Relaxed structures from a DFT study of these cases:
- aniline adsorbed on 4H-SiC(0001), with one OH on each top Si atom
- the reaction OH* + aniline → NHPh* + H2O on 4H-SiC(0001), with one OH on each top Si atom

They can include metastable forms and reference structures, such as a clean host or a free molecule. Learned potentials proposed many of the starting structures, and made any amorphous part.

A slab (C54H29NO11Si48), relaxed in r2SCAN+rVV10 with the first 36 atoms held:
143
Lattice="10.6518 0 0 -5.3259 9.2248 0 0 0 32.5" pbc="T T F"
H 0 0 6
H 5.326 0 6
H 2.663 1.538 6
H 7.989 1.538 6
H 0 3.075 6
H 5.326 3.075 6
H -2.663 4.613 6
H 2.663 4.613 6
H 0 6.15 6
H 5.326 6.15 6
H -2.663 7.688 6
H 2.663 7.688 6
C 0 0 7.098
C 5.326 0 7.098
C 2.663 1.537 7.098
C 7.989 1.537 7.098
C 0 3.075 7.098
C 5.326 3.075 7.098
C -2.663 4.612 7.098
C 2.663 4.612 7.098
C 0 6.15 7.098
C 5.326 6.15 7.098
C -2.663 7.687 7.098
C 2.663 7.687 7.098
Si 3.551 0 7.729
Si 8.876 0 7.729
Si 0.888 1.537 7.729
Si 6.214 1.537 7.729
Si -1.775 3.075 7.729
Si 3.551 3.075 7.729
Si 0.888 4.612 7.729
Si 6.214 4.612 7.729
Si -1.775 6.15 7.729
Si 3.551 6.15 7.729
Si -4.438 7.687 7.729
Si 0.888 7.687 7.729
C 3.553 0 9.621
C 8.878 0 9.616
C 0.891 1.537 9.616
C 6.212 1.533 9.619
C 3.55 3.075 9.616
C 8.875 3.073 9.614
C 0.885 4.615 9.616
C 6.212 4.609 9.615
C -1.774 6.151 9.617
C 3.549 6.153 9.615
C -4.433 7.687 9.616
C 0.887 7.689 9.621
Si 0.003 -0.001 10.241
Si 2.667 1.537 10.25
Si 7.988 1.534 10.245
Si 0 3.074 10.24
Si 5.324 3.07 10.246
Si -2.663 4.612 10.24
Si 2.66 4.614 10.24
Si 5.326 6.15 10.238
Si 2.661 7.691 10.248
Si -0.001 6.154 10.253
Si -2.658 7.688 10.253
Si -0.001 9.223 10.26
C 2.67 1.537 12.135
C 7.987 1.534 12.128
C -0.001 3.073 12.118
C 5.324 3.067 12.13
C -2.662 4.614 12.117
C 2.659 4.614 12.117
C 5.325 6.15 12.114
C 0 6.156 12.142
C -2.656 7.689 12.143
C 2.66 7.694 12.133
C -5.322 9.223 12.121
C -0.001 9.223 12.155
Si -0.886 1.534 12.75
Si 7.102 3.078 12.749
Si 4.435 4.611 12.742
Si 4.439 7.686 12.75
Si 1.777 0.003 12.765
Si 7.097 0.004 12.787
Si 4.441 1.532 12.797
Si 1.775 3.075 12.752
Si -0.886 4.61 12.755
Si 7.098 6.148 12.751
Si 1.779 6.152 12.764
Si -0.884 7.69 12.807
C -0.883 1.528 14.637
C 1.773 3.077 14.633
C 7.102 3.085 14.631
C -0.886 4.604 14.638
C 4.43 4.614 14.616
C 7.091 6.146 14.635
C 4.444 7.685 14.637
C 1.777 0.007 14.657
C 7.102 0.012 14.694
C 4.444 1.53 14.713
C 1.786 6.156 14.655
C -0.889 7.682 14.735
Si 8.003 1.569 15.239
Si 0.008 3.066 15.245
Si -2.663 4.618 15.239
Si 2.662 4.609 15.244
Si 5.319 6.14 15.238
Si -5.319 9.217 15.246
Si 2.66 1.548 15.279
Si 5.323 3.095 15.254
Si 0.013 6.125 15.281
Si -2.687 7.68 15.27
Si 2.683 7.692 15.258
Si 0.01 9.212 15.401
O 2.685 1.607 16.924
O 8.076 1.691 16.906
O 0.096 3.022 16.895
O 5.337 3.183 16.895
O 2.618 4.634 16.897
O 7.937 4.55 16.891
O 0.05 6.074 16.92
O 5.325 6.085 16.897
O -2.729 7.599 16.906
O 2.872 7.7 16.91
O -5.222 9.182 16.903
N 5.683 0 17.116
H 6.493 0.617 17.196
H 7.649 2.496 17.243
H 5.478 4.09 17.216
H 1.821 1.513 17.347
H -0.705 2.676 17.311
H 2.799 3.766 17.294
H -2.576 5.402 17.329
H 0.61 5.373 17.284
H 4.458 6.291 17.281
H -3.521 7.969 17.321
H 4.605 8.915 17.336
H 2.027 7.835 17.373
C 5.046 0.032 18.399
H -0.949 7.23 18.389
H 5.673 2.046 18.775
C -0.903 8.142 18.956
C 5.178 1.18 19.188
C -1.443 8.203 20.235
C 4.652 1.229 20.47
H -1.928 7.323 20.643
C 3.983 0.133 21
H 4.765 2.134 21.056
H 3.566 0.171 21.999

A slab (C54H29NO11Si48), relaxed in r2SCAN+rVV10 with the first 36 atoms held:
143
Lattice="10.6518 0 0 -5.3259 9.2248 0 0 0 32.5" pbc="T T F"
H 0 0 6
H 5.326 0 6
H 2.663 1.538 6
H 7.989 1.538 6
H 0 3.075 6
H 5.326 3.075 6
H -2.663 4.613 6
H 2.663 4.613 6
H 0 6.15 6
H 5.326 6.15 6
H -2.663 7.688 6
H 2.663 7.688 6
C 0 0 7.098
C 5.326 0 7.098
C 2.663 1.537 7.098
C 7.989 1.537 7.098
C 0 3.075 7.098
C 5.326 3.075 7.098
C -2.663 4.612 7.098
C 2.663 4.612 7.098
C 0 6.15 7.098
C 5.326 6.15 7.098
C -2.663 7.687 7.098
C 2.663 7.687 7.098
Si 3.551 0 7.729
Si 8.876 0 7.729
Si 0.888 1.537 7.729
Si 6.214 1.537 7.729
Si -1.775 3.075 7.729
Si 3.551 3.075 7.729
Si 0.888 4.612 7.729
Si 6.214 4.612 7.729
Si -1.775 6.15 7.729
Si 3.551 6.15 7.729
Si -4.438 7.687 7.729
Si 0.888 7.687 7.729
C 3.554 0 9.62
C 8.878 0.001 9.617
C 0.892 1.538 9.616
C 6.212 1.535 9.621
C 3.552 3.074 9.616
C 8.875 3.071 9.616
C 0.886 4.615 9.615
C 6.212 4.61 9.615
C -1.776 6.149 9.616
C 3.549 6.152 9.615
C -4.435 7.688 9.616
C 0.887 7.691 9.619
Si 0.003 0.002 10.241
Si 2.667 1.537 10.249
Si -0.001 3.075 10.24
Si 5.325 3.072 10.25
Si 2.663 4.612 10.24
Si 7.988 4.61 10.241
Si 5.325 6.15 10.239
Si -0.002 6.154 10.247
Si -2.659 7.687 10.249
Si 2.661 7.691 10.247
Si 5.326 0 10.26
Si 7.986 1.534 10.251
C 0.004 0.004 12.121
C 2.669 1.537 12.136
C 7.983 1.531 12.139
C -0.003 3.075 12.118
C 5.325 3.072 12.136
C 2.663 4.61 12.117
C 7.989 4.609 12.119
C -0.001 6.157 12.129
C 5.325 6.151 12.116
C -2.657 7.687 12.136
C 2.661 7.691 12.132
C 5.325 0.001 12.155
Si 7.1 6.145 12.749
Si 4.443 7.692 12.747
Si 4.441 1.539 12.795
Si 9.762 1.539 12.754
Si 1.771 3.075 12.751
Si 7.102 3.076 12.766
Si -0.887 4.616 12.751
Si 4.436 4.614 12.754
Si 1.777 6.145 12.752
Si -0.884 7.691 12.795
Si -3.548 9.223 12.762
Si 1.769 9.219 12.794
C -0.888 1.541 14.641
C 1.767 3.075 14.634
C -0.886 4.619 14.63
C 4.433 4.622 14.639
C 1.78 6.141 14.632
C 7.099 6.139 14.628
C 4.454 7.698 14.63
C 4.441 1.547 14.707
C 7.104 3.076 14.658
C -0.882 7.692 14.71
C -3.546 9.22 14.655
C 1.777 9.211 14.714
Si 0.008 0.012 15.245
Si -0.003 3.087 15.248
Si 5.333 6.155 15.232
Si 2.692 7.655 15.24
Si 2.647 1.545 15.257
Si 8.001 1.546 15.263
Si 5.328 3.102 15.284
Si -2.655 4.615 15.253
Si 2.657 4.606 15.251
Si 0.011 6.144 15.264
Si -2.671 7.668 15.271
Si 5.332 0.012 15.385
O 0.108 0.062 16.901
O 2.619 1.609 16.915
O 8.163 1.615 16.913
O 0.04 3.124 16.899
O 5.335 3.16 16.931
O 2.588 4.621 16.901
O 8.003 4.582 16.903
O 0.054 6.176 16.913
O 5.395 6.173 16.894
O 2.91 7.507 16.872
O -2.727 7.563 16.913
N 5.211 0.286 17.094
H 4.38 0.866 17.209
H -3.62 7.37 17.243
H 9.944 0.348 17.335
H 1.801 1.248 17.294
H -0.844 3.061 17.291
H 2.653 3.738 17.295
H 5.511 4.046 17.285
H -2.335 5.408 17.301
H 0.49 5.402 17.301
H 4.562 6.519 17.263
H 7.345 1.855 17.375
H 2.142 7.23 17.392
H 2.259 9.137 18.348
C 0.126 8.924 18.364
H -1.964 8.708 18.77
C 1.404 8.796 18.91
C -0.968 8.581 19.169
C 1.587 8.251 20.177
C -0.782 8.06 20.439
H 2.593 8.153 20.569
C 0.499 7.868 20.947
H -1.647 7.796 21.036
H 0.643 7.45 21.936
